Relaxed structures: P-3m1 Ti2O(0001) on P-3m1 SrMg2As2(10-11)

14 cells of Ti2O(0001) on 3 of SrMg2As2(10-11), with [10-10] along [1-10-1]; the film is strained by +4.3% and −0.1% in the plane and −1.4% along its normal. The learned potential PET-MAD placed the film on the substrate, for up to three pairs of terminations. DFT then relaxed up to 6 Å on each side of the interface, with the rest of the substrate held and the rest of the film rigid, and the same atoms of each slab alone.

The interface (36 As, 36 Mg, 42 O, 18 Sr and 84 Ti atoms), relaxed in r2SCAN+rVV10:
216
Lattice="-6.603 -8.3142 0 6.603 -8.3142 0 0 0 46.08" pbc="T T F"
Mg -2.203 -12.337 6.616
Mg 2.199 -12.337 6.616
Mg -0.002 -4.022 6.616
As -4.403 -11.034 7.028
As -0.001 -11.034 7.028
As 4.401 -11.034 7.028
Sr -2.203 -8.696 7.294
Sr 2.199 -8.696 7.294
Sr -0.002 -0.382 7.294
As -4.404 -6.454 7.527
As -0.002 -6.454 7.527
As 4.4 -6.454 7.527
Mg -0.001 -13.527 8.366
Mg -2.202 -5.213 8.366
Mg 2.2 -5.213 8.366
Mg -4.402 -10.618 9.673
Mg -0.001 -10.618 9.673
Mg 4.401 -10.618 9.673
As -2.203 -9.298 10.421
As 2.199 -9.298 10.421
As -0.002 -0.984 10.421
Sr -4.404 -6.987 10.694
Sr -0.002 -6.987 10.694
Sr 4.4 -6.987 10.694
As -0.001 -13.004 10.963
As -2.202 -4.689 10.963
As 2.2 -4.689 10.963
Mg -2.201 -11.701 11.685
Mg 2.201 -11.701 11.685
Mg 0 -3.387 11.685
Mg -2.201 -8.849 13.073
Mg 2.201 -8.849 13.073
Mg 0 -0.535 13.073
As -4.402 -7.549 13.832
As 0 -7.549 13.832
As 4.402 -7.549 13.832
Sr 0 -13.558 14.073
Sr -2.201 -5.244 14.073
Sr 2.201 -5.244 14.073
As -2.201 -11.253 14.313
As 2.201 -11.253 14.313
As 0 -2.938 14.313
Mg -4.402 -9.953 15.073
Mg 0 -9.953 15.073
Mg 4.402 -9.953 15.073
Mg -4.402 -7.101 16.461
Mg 0 -7.101 16.461
Mg 4.402 -7.101 16.461
As 0 -14.116 17.22
As -2.201 -5.801 17.22
As 2.201 -5.801 17.22
Sr -2.201 -11.81 17.461
Sr 2.201 -11.81 17.461
Sr 0 -3.496 17.461
As -4.402 -9.505 17.701
As 0 -9.505 17.701
As 4.402 -9.505 17.701
Mg 0 -16.52 18.46
Mg -2.201 -8.205 18.46
Mg 2.201 -8.205 18.46
Mg 0 -13.667 19.848
Mg -2.201 -5.353 19.848
Mg 2.201 -5.353 19.848
As 0.002 -3.987 20.452
As -2.211 -12.415 20.845
As 2.216 -12.434 20.761
Sr -0.005 -10.154 20.819
Sr -4.409 -10.124 20.781
Sr 4.401 -10.102 20.785
As -2.158 -7.799 21.035
As 2.146 -7.77 21.024
As -0.031 -16.11 21.075
Mg -4.381 -6.605 21.854
Mg 4.345 -6.55 21.933
Mg -0.026 -6.403 21.987
Mg -0.049 -3.582 23.024
Mg 2.359 -12.279 23.526
Mg -2.354 -12.275 23.782
Sr 2.17 -8.899 23.805
Sr -2.288 -8.938 23.87
Sr 0.018 -0.391 24.034
As 4.411 -10.875 24.438
As 0.135 -11.138 24.508
Mg -1.607 -5.353 24.528
As 2.092 -2.678 24.487
Mg -0.079 -13.847 24.579
As -4.149 -6.516 24.553
Mg 1.443 -5.385 24.562
As 3.971 -6.575 24.711
As -0.05 -7.463 25.102
Ti 4.565 -9.248 26.733
Ti 1.556 -13.486 26.832
Ti -0.879 -11.873 26.845
Ti 2.095 -10.598 26.8
Ti -5.328 -7.881 26.843
Ti 2.313 -7.504 26.806
Ti -2.51 -7.135 26.763
Ti 3.113 -4.605 26.774
Ti 0.656 -3.109 26.761
Ti -3.243 -10.061 26.884
Ti -0.424 -9.061 26.942
Ti -2.055 -3.791 26.891
Ti -1.215 -14.782 26.963
Ti -0.089 -5.747 27.03
Ti -0.05 -1.162 28.82
Ti -3.273 -5.363 28.92
Ti 0.909 -11.856 29.01
Ti 1.396 -8.935 29.021
Ti -3.78 -8.314 29.03
Ti 4.173 -7.716 29.043
Ti 1.828 -5.907 29.016
Ti 0.462 -14.829 29.094
Ti -1.924 -13.089 29.095
Ti 3.738 -10.689 29.072
Ti -1.484 -10.145 29.106
Ti -0.953 -7.185 29.106
Ti 2.311 -2.981 29.062
Ti -0.509 -4.15 29.156
O -0.175 -13.261 30.335
O 2.641 -12.119 30.289
O -2.572 -11.512 30.345
O 0.288 -10.315 30.334
O -4.949 -9.705 30.281
O 3.108 -9.106 30.309
O -2.083 -8.541 30.341
O 5.951 -7.968 30.279
O 0.781 -7.35 30.333
O -4.411 -6.734 30.298
O 3.559 -6.151 30.325
O -1.631 -5.574 30.327
O 1.236 -4.363 30.339
O -1.116 -2.527 30.298
Ti -1.288 -14.677 31.578
Ti 1.543 -13.482 31.577
Ti -0.816 -11.705 31.59
Ti 2.014 -10.517 31.579
Ti -3.188 -9.919 31.586
Ti 4.843 -9.317 31.573
Ti -0.347 -8.739 31.591
Ti -5.543 -8.144 31.57
Ti 2.48 -7.543 31.584
Ti -2.712 -6.949 31.581
Ti 0.12 -5.761 31.587
Ti 2.947 -4.571 31.592
Ti -2.245 -3.978 31.58
Ti 0.587 -2.776 31.577
Ti 0.435 -14.795 33.807
Ti -1.923 -13.014 33.807
Ti 0.907 -11.826 33.807
Ti -4.281 -11.232 33.807
Ti 3.736 -10.638 33.807
Ti -1.452 -10.044 33.807
Ti 1.378 -8.857 33.807
Ti -3.81 -8.263 33.807
Ti 4.208 -7.669 33.807
Ti -0.98 -7.075 33.807
Ti 1.85 -5.887 33.807
Ti -3.338 -5.293 33.807
Ti -0.508 -4.106 33.807
Ti -0.037 -1.136 33.807
O -0.194 -13.227 35.077
O 2.636 -12.039 35.077
O -2.552 -11.445 35.077
O 0.277 -10.258 35.077
O -4.911 -9.664 35.077
O 3.107 -9.07 35.077
O -2.081 -8.476 35.077
O 5.937 -7.882 35.077
O 0.749 -7.288 35.077
O -4.439 -6.694 35.077
O 3.579 -6.101 35.077
O -1.609 -5.507 35.077
O 1.221 -4.319 35.077
O -1.137 -2.537 35.077
Ti -1.288 -14.609 36.303
Ti 1.542 -13.421 36.303
Ti -0.816 -11.64 36.303
Ti 2.014 -10.452 36.303
Ti -3.174 -9.858 36.303
Ti 4.844 -9.264 36.303
Ti -0.344 -8.67 36.303
Ti -5.532 -8.076 36.303
Ti 2.486 -7.483 36.303
Ti -2.702 -6.889 36.303
Ti 0.127 -5.701 36.303
Ti 2.957 -4.513 36.303
Ti -2.231 -3.919 36.303
Ti 0.599 -2.732 36.303
Ti 0.436 -14.76 38.647
Ti -1.922 -12.979 38.647
Ti 0.908 -11.791 38.647
Ti -4.28 -11.197 38.647
Ti 3.738 -10.603 38.647
Ti -1.45 -10.009 38.647
Ti 1.38 -8.822 38.647
Ti -3.808 -8.228 38.647
Ti 4.209 -7.634 38.647
Ti -0.979 -7.04 38.647
Ti 1.851 -5.852 38.647
Ti -3.337 -5.258 38.647
Ti -0.507 -4.071 38.647
Ti -0.035 -1.101 38.647
O -0.189 -13.142 39.504
O 2.64 -11.954 39.504
O -2.548 -11.36 39.504
O 0.282 -10.172 39.504
O -4.906 -9.578 39.504
O 3.112 -8.985 39.504
O -2.076 -8.391 39.504
O 5.942 -7.797 39.504
O 0.754 -7.203 39.504
O -4.434 -6.609 39.504
O 3.584 -6.015 39.504
O -1.604 -5.421 39.504
O 1.225 -4.234 39.504
O -1.133 -2.452 39.504

The strained slab of P-3m1 Ti2O(0001) alone (42 O and 84 Ti atoms), relaxed in r2SCAN+rVV10:
126
Lattice="-6.603 -8.3142 0 6.603 -8.3142 0 0 0 25.92" pbc="T T F"
Ti -1.297 -14.747 6.626
Ti 1.533 -13.555 6.622
Ti -0.822 -11.776 6.622
Ti 2.005 -10.592 6.626
Ti -3.185 -9.995 6.623
Ti 4.835 -9.397 6.623
Ti -0.353 -8.801 6.624
Ti -5.537 -8.215 6.623
Ti 2.479 -7.619 6.622
Ti -2.714 -7.028 6.624
Ti 0.115 -5.839 6.623
Ti 2.947 -4.645 6.625
Ti -2.236 -4.056 6.622
Ti 0.588 -2.87 6.624
Ti 0.426 -14.874 8.805
Ti -1.933 -13.093 8.805
Ti 0.898 -11.905 8.806
Ti 3.727 -10.717 8.805
Ti -1.46 -10.123 8.804
Ti 1.369 -8.936 8.805
Ti -3.819 -8.342 8.807
Ti 4.199 -7.747 8.805
Ti -0.989 -7.154 8.806
Ti 1.84 -5.966 8.805
Ti -3.347 -5.372 8.805
Ti -0.518 -4.185 8.805
Ti 2.312 -2.997 8.806
Ti -0.046 -1.216 8.805
O -0.203 -13.3 10.091
O 2.628 -12.112 10.091
O -2.56 -11.518 10.091
O 0.269 -10.33 10.091
O -4.919 -9.736 10.092
O 3.098 -9.143 10.091
O -2.089 -8.549 10.091
O 5.93 -7.955 10.091
O 0.741 -7.361 10.091
O -4.447 -6.767 10.091
O 3.57 -6.172 10.091
O -1.618 -5.579 10.092
O 1.213 -4.392 10.091
O -1.146 -2.609 10.091
Ti -1.302 -14.688 11.356
Ti 1.528 -13.5 11.356
Ti -0.83 -11.719 11.355
Ti 2 -10.531 11.356
Ti -3.188 -9.937 11.356
Ti 4.83 -9.343 11.356
Ti -0.359 -8.749 11.356
Ti -5.547 -8.155 11.356
Ti 2.471 -7.561 11.355
Ti -2.717 -6.968 11.356
Ti 0.113 -5.78 11.356
Ti 2.943 -4.592 11.356
Ti -2.245 -3.998 11.356
Ti 0.584 -2.811 11.356
Ti 0.432 -14.812 13.577
Ti -1.926 -13.031 13.577
Ti 0.903 -11.843 13.577
Ti 3.733 -10.655 13.577
Ti -1.455 -10.062 13.577
Ti 1.375 -8.874 13.577
Ti -3.813 -8.28 13.577
Ti 4.205 -7.686 13.577
Ti -0.983 -7.092 13.577
Ti 1.847 -5.904 13.577
Ti -3.341 -5.311 13.577
Ti -0.512 -4.123 13.577
Ti 2.318 -2.935 13.577
Ti -0.04 -1.153 13.577
O -0.197 -13.244 14.847
O 2.632 -12.057 14.847
O -2.556 -11.463 14.847
O 0.274 -10.275 14.847
O -4.914 -9.681 14.847
O 3.104 -9.087 14.847
O -2.084 -8.493 14.847
O 5.934 -7.899 14.847
O 0.746 -7.306 14.847
O -4.442 -6.712 14.847
O 3.576 -6.118 14.847
O -1.612 -5.524 14.847
O 1.217 -4.336 14.847
O -1.141 -2.555 14.847
Ti -1.291 -14.626 16.073
Ti 1.539 -13.439 16.073
Ti -0.819 -11.657 16.073
Ti 2.011 -10.469 16.073
Ti -3.177 -9.875 16.073
Ti 4.84 -9.281 16.073
Ti -0.348 -8.688 16.073
Ti -5.536 -8.094 16.073
Ti 2.482 -7.5 16.073
Ti -2.706 -6.906 16.073
Ti 0.124 -5.718 16.073
Ti 2.954 -4.531 16.073
Ti -2.234 -3.937 16.073
Ti 0.596 -2.749 16.073
Ti 0.433 -14.778 18.417
Ti -1.925 -12.996 18.417
Ti 0.905 -11.808 18.417
Ti -4.283 -11.214 18.417
Ti 3.735 -10.621 18.417
Ti -1.454 -10.027 18.417
Ti 1.376 -8.839 18.417
Ti -3.812 -8.245 18.417
Ti 4.206 -7.651 18.417
Ti -0.982 -7.057 18.417
Ti 1.848 -5.87 18.417
Ti -3.34 -5.276 18.417
Ti -0.51 -4.088 18.417
Ti -0.039 -1.119 18.417
O -0.193 -13.159 19.274
O 2.637 -11.971 19.274
O -2.551 -11.377 19.274
O 0.279 -10.19 19.274
O -4.909 -9.596 19.274
O 3.109 -9.002 19.274
O -2.079 -8.408 19.274
O 5.939 -7.814 19.274
O 0.751 -7.22 19.274
O -4.437 -6.626 19.274
O 3.58 -6.032 19.274
O -1.608 -5.439 19.274
O 1.222 -4.251 19.274
O -1.136 -2.469 19.274

The interface (36 As, 36 Mg, 42 O, 18 Sr and 84 Ti atoms), relaxed in r2SCAN+rVV10:
216
Lattice="-6.603 -8.3142 0 6.603 -8.3142 0 0 0 48" pbc="T T F"
Mg -2.203 -12.337 7.356
Mg 2.199 -12.337 7.356
Mg -0.002 -4.022 7.356
As -4.403 -11.034 7.768
As -0.001 -11.034 7.768
As 4.401 -11.034 7.768
Sr -2.203 -8.696 8.035
Sr 2.199 -8.696 8.035
Sr -0.002 -0.382 8.035
As -4.404 -6.454 8.268
As -0.002 -6.454 8.268
As 4.4 -6.454 8.268
Mg -0.001 -13.527 9.106
Mg -2.202 -5.213 9.106
Mg 2.2 -5.213 9.106
Mg -4.402 -10.618 10.414
Mg -0.001 -10.618 10.414
Mg 4.401 -10.618 10.414
As -2.203 -9.298 11.161
As 2.199 -9.298 11.161
As -0.002 -0.984 11.161
Sr -4.404 -6.987 11.435
Sr -0.002 -6.987 11.435
Sr 4.4 -6.987 11.435
As -0.001 -13.004 11.704
As -2.202 -4.689 11.704
As 2.2 -4.689 11.704
Mg -2.201 -11.701 12.425
Mg 2.201 -11.701 12.425
Mg 0 -3.387 12.425
Mg -2.201 -8.849 13.813
Mg 2.201 -8.849 13.813
Mg 0 -0.535 13.813
As -4.402 -7.549 14.573
As 0 -7.549 14.573
As 4.402 -7.549 14.573
Sr 0 -13.558 14.813
Sr -2.201 -5.244 14.813
Sr 2.201 -5.244 14.813
As -2.201 -11.253 15.053
As 2.201 -11.253 15.053
As 0 -2.938 15.053
Mg -4.402 -9.953 15.813
Mg 0 -9.953 15.813
Mg 4.402 -9.953 15.813
Mg -4.402 -7.101 17.201
Mg 0 -7.101 17.201
Mg 4.402 -7.101 17.201
As 0 -14.116 17.96
As -2.201 -5.801 17.96
As 2.201 -5.801 17.96
Sr -2.201 -11.81 18.201
Sr 2.201 -11.81 18.201
Sr 0 -3.496 18.201
As -4.402 -9.505 18.441
As 0 -9.505 18.441
As 4.402 -9.505 18.441
Mg 0 -16.52 19.201
Mg -2.201 -8.205 19.201
Mg 2.201 -8.205 19.201
Mg 0 -13.667 20.589
Mg -2.201 -5.353 20.589
Mg 2.201 -5.353 20.589
As -2.206 -12.359 21.324
As 2.199 -12.345 21.282
As -0.002 -4.031 21.285
Sr -4.413 -10.036 21.617
Sr -0.009 -10.038 21.584
Sr 4.404 -10.032 21.599
As -2.211 -7.752 21.838
As -0.008 -16.063 21.855
As 2.215 -7.741 21.854
Mg -4.415 -6.444 22.585
Mg -0.006 -6.447 22.566
Mg 4.423 -6.437 22.626
Mg -2.232 -11.823 23.941
Mg 2.184 -11.848 23.896
Mg -0.017 -3.542 23.91
As -4.435 -10.583 24.738
As 4.385 -10.571 24.704
As -0.015 -10.523 24.658
As -0.025 -5.963 25.114
As -4.445 -5.933 25.139
Sr -2.238 -8.31 25.228
Sr 2.185 -8.325 25.163
As 4.419 -5.903 25.251
Sr -0.017 -0.025 25.394
Mg -2.227 -4.658 25.829
Mg -0.002 -12.819 25.882
Mg 2.129 -4.669 25.915
O -0.75 -12.502 27.836
O 2.687 -5.331 27.847
O 2.406 -8.355 27.906
O -2.74 -7.811 27.918
O 5.33 -7.344 27.921
O -2.277 -4.785 27.902
O 1.939 -11.364 28.032
O -3.218 -10.776 28.038
O 4.804 -10.158 28.047
O -0.43 -9.543 28.016
O -5.632 -8.938 27.96
O 0.555 -3.634 28.023
O 1.39 -14.309 28.113
O 0.038 -6.615 28.11
Ti -2.027 -13.932 28.255
Ti -1.488 -10.948 28.831
Ti 1.321 -9.726 28.814
Ti -3.893 -9.152 28.812
Ti -3.422 -6.186 28.758
Ti -0.07 -2.03 28.843
Ti 3.67 -11.494 28.874
Ti 4.121 -8.56 28.872
Ti -1.046 -7.968 28.923
Ti 1.783 -6.768 28.9
Ti -0.557 -4.978 28.865
Ti 0.362 -15.681 28.979
Ti 0.873 -12.684 28.995
Ti 2.274 -3.774 28.985
Ti 3.551 -6.888 31.136
Ti -0.262 -14.045 31.239
Ti 2.588 -12.871 31.222
Ti -2.582 -12.292 31.184
Ti 0.227 -11.072 31.231
Ti 3.046 -9.883 31.201
Ti -2.144 -9.318 31.226
Ti 0.711 -8.112 31.228
Ti -4.48 -7.519 31.202
Ti -1.676 -6.328 31.225
Ti 1.167 -5.144 31.249
Ti -1.187 -3.357 31.227
Ti 1.644 -2.163 31.211
Ti 5.884 -8.713 31.267
O -3.234 -10.705 32.446
O 2.454 -8.276 32.445
O 1.473 -14.246 32.458
O -0.869 -12.449 32.461
O 1.962 -11.272 32.46
O 4.765 -10.088 32.455
O -0.406 -9.485 32.46
O -5.576 -8.89 32.466
O -2.762 -7.713 32.453
O 5.241 -7.12 32.454
O 0.063 -6.528 32.459
O 2.903 -5.339 32.452
O -2.289 -4.734 32.457
O 0.548 -3.544 32.464
Ti 0.387 -15.623 33.696
Ti -1.971 -13.842 33.696
Ti 0.858 -12.654 33.696
Ti 3.688 -11.466 33.696
Ti -1.5 -10.872 33.696
Ti 1.33 -9.685 33.696
Ti -3.858 -9.091 33.696
Ti 4.16 -8.497 33.696
Ti -1.028 -7.903 33.696
Ti 1.802 -6.715 33.696
Ti -3.386 -6.121 33.696
Ti -0.557 -4.934 33.696
Ti 2.273 -3.746 33.696
Ti -0.085 -1.964 33.696
Ti -0.243 -13.97 35.904
Ti 2.587 -12.783 35.904
Ti -2.601 -12.189 35.904
Ti 0.229 -11.001 35.904
Ti 3.058 -9.813 35.904
Ti -2.13 -9.219 35.904
Ti 5.888 -8.625 35.904
Ti 0.7 -8.031 35.904
Ti -4.488 -7.438 35.904
Ti 3.53 -6.844 35.904
Ti -1.658 -6.25 35.904
Ti 1.172 -5.062 35.904
Ti -1.186 -3.281 35.904
Ti 1.643 -2.093 35.904
O 1.488 -14.172 37.178
O -0.87 -12.391 37.178
O 1.96 -11.203 37.178
O -3.228 -10.609 37.178
O 4.79 -10.015 37.178
O -0.398 -9.421 37.178
O -5.586 -8.827 37.178
O 2.432 -8.233 37.178
O -2.756 -7.64 37.178
O 5.261 -7.046 37.178
O 0.073 -6.452 37.178
O 2.903 -5.264 37.178
O -2.285 -4.67 37.178
O 0.545 -3.483 37.178
Ti 0.393 -15.56 38.434
Ti -1.965 -13.779 38.434
Ti 0.864 -12.591 38.434
Ti 3.694 -11.403 38.434
Ti -1.494 -10.809 38.434
Ti 1.336 -9.622 38.434
Ti -3.852 -9.028 38.434
Ti 4.166 -8.434 38.434
Ti -1.022 -7.84 38.434
Ti 1.808 -6.652 38.434
Ti -3.38 -6.058 38.434
Ti -0.55 -4.871 38.434
Ti 2.279 -3.683 38.434
Ti -0.079 -1.901 38.434
Ti -0.24 -13.914 40.62
Ti 2.59 -12.727 40.62
Ti -2.598 -12.133 40.62
Ti 0.232 -10.945 40.62
Ti -4.956 -10.351 40.62
Ti 3.062 -9.757 40.62
Ti -2.127 -9.163 40.62
Ti 5.891 -8.569 40.62
Ti 0.703 -7.976 40.62
Ti -4.485 -7.382 40.62
Ti 3.533 -6.788 40.62
Ti -1.655 -6.194 40.62
Ti 1.175 -5.006 40.62
Ti -1.183 -3.225 40.62

The strained slab of P-3m1 Ti2O(0001) alone (42 O and 84 Ti atoms), relaxed in r2SCAN+rVV10:
126
Lattice="-6.603 -8.3142 0 6.603 -8.3142 0 0 0 25.92" pbc="T T F"
O 1.441 -14.121 6.68
O -0.917 -12.34 6.68
O 1.913 -11.152 6.68
O -3.275 -10.558 6.68
O 4.743 -9.964 6.68
O -0.445 -9.37 6.68
O -5.633 -8.776 6.68
O 2.385 -8.183 6.68
O -2.803 -7.589 6.68
O 5.214 -6.995 6.681
O 0.026 -6.401 6.68
O 2.856 -5.213 6.68
O -2.332 -4.619 6.68
O 0.498 -3.432 6.681
Ti 0.342 -15.476 7.496
Ti -2.016 -13.695 7.496
Ti 0.814 -12.507 7.495
Ti 3.644 -11.319 7.495
Ti -1.544 -10.725 7.496
Ti 1.286 -9.538 7.496
Ti -3.902 -8.944 7.495
Ti 4.115 -8.35 7.496
Ti -1.073 -7.756 7.496
Ti 1.757 -6.568 7.495
Ti -3.431 -5.974 7.495
Ti -0.601 -4.787 7.496
Ti 2.229 -3.599 7.496
Ti -0.129 -1.817 7.495
Ti -0.288 -13.857 9.883
Ti 2.542 -12.669 9.883
Ti -2.646 -12.076 9.883
Ti 0.184 -10.888 9.883
Ti -5.005 -10.294 9.883
Ti 3.013 -9.7 9.883
Ti -2.175 -9.106 9.883
Ti 5.843 -8.512 9.883
Ti 0.655 -7.918 9.883
Ti -4.533 -7.325 9.883
Ti 3.485 -6.731 9.883
Ti -1.703 -6.137 9.883
Ti 1.127 -4.949 9.883
Ti -1.231 -3.168 9.883
O 1.443 -14.049 11.108
O -0.915 -12.267 11.108
O 1.915 -11.08 11.108
O -3.273 -10.486 11.108
O 4.745 -9.892 11.108
O -0.443 -9.298 11.108
O -5.631 -8.704 11.108
O 2.387 -8.11 11.108
O -2.801 -7.516 11.108
O 5.216 -6.923 11.108
O 0.028 -6.329 11.108
O 2.858 -5.141 11.108
O -2.33 -4.547 11.108
O 0.5 -3.359 11.108
Ti 0.345 -15.433 12.344
Ti -2.013 -13.652 12.344
Ti 0.817 -12.464 12.344
Ti 3.647 -11.276 12.344
Ti -1.541 -10.682 12.344
Ti 1.288 -9.495 12.344
Ti -3.9 -8.901 12.344
Ti 4.118 -8.307 12.344
Ti -1.07 -7.713 12.344
Ti 1.76 -6.525 12.344
Ti -3.428 -5.931 12.344
Ti -0.598 -4.744 12.344
Ti 2.232 -3.556 12.344
Ti -0.127 -1.774 12.344
Ti -0.285 -13.78 14.552
Ti 2.545 -12.593 14.552
Ti -2.643 -11.999 14.552
Ti 0.187 -10.811 14.552
Ti -5.001 -10.217 14.552
Ti 3.017 -9.623 14.552
Ti -2.171 -9.029 14.552
Ti 5.846 -8.435 14.552
Ti 0.658 -7.842 14.552
Ti -4.53 -7.248 14.552
Ti 3.488 -6.654 14.552
Ti -1.7 -6.06 14.552
Ti 1.13 -4.872 14.552
Ti -1.228 -3.091 14.552
O 1.447 -13.982 15.825
O -0.911 -12.201 15.825
O 1.918 -11.013 15.825
O -3.27 -10.419 15.825
O 4.748 -9.825 15.825
O -0.44 -9.231 15.825
O -5.628 -8.637 15.825
O 2.39 -8.044 15.825
O -2.798 -7.45 15.825
O 5.22 -6.856 15.825
O 0.032 -6.262 15.825
O 2.862 -5.074 15.825
O -2.326 -4.48 15.825
O 0.503 -3.293 15.825
Ti 0.351 -15.37 17.082
Ti -2.007 -13.589 17.082
Ti 0.823 -12.401 17.082
Ti 3.653 -11.213 17.082
Ti -1.535 -10.619 17.082
Ti 1.294 -9.432 17.082
Ti -3.894 -8.838 17.082
Ti 4.124 -8.244 17.082
Ti -1.064 -7.65 17.082
Ti 1.766 -6.462 17.082
Ti -3.422 -5.869 17.082
Ti -0.592 -4.681 17.082
Ti 2.238 -3.493 17.082
Ti -0.12 -1.711 17.082
Ti -0.282 -13.724 19.268
Ti 2.548 -12.537 19.268
Ti -2.64 -11.943 19.268
Ti 0.19 -10.755 19.268
Ti -4.998 -10.161 19.268
Ti 3.02 -9.567 19.268
Ti -2.168 -8.973 19.268
Ti 5.85 -8.38 19.268
Ti 0.662 -7.786 19.268
Ti -4.527 -7.192 19.268
Ti 3.491 -6.598 19.268
Ti -1.697 -6.004 19.268
Ti 1.133 -4.816 19.268
Ti -1.225 -3.035 19.268
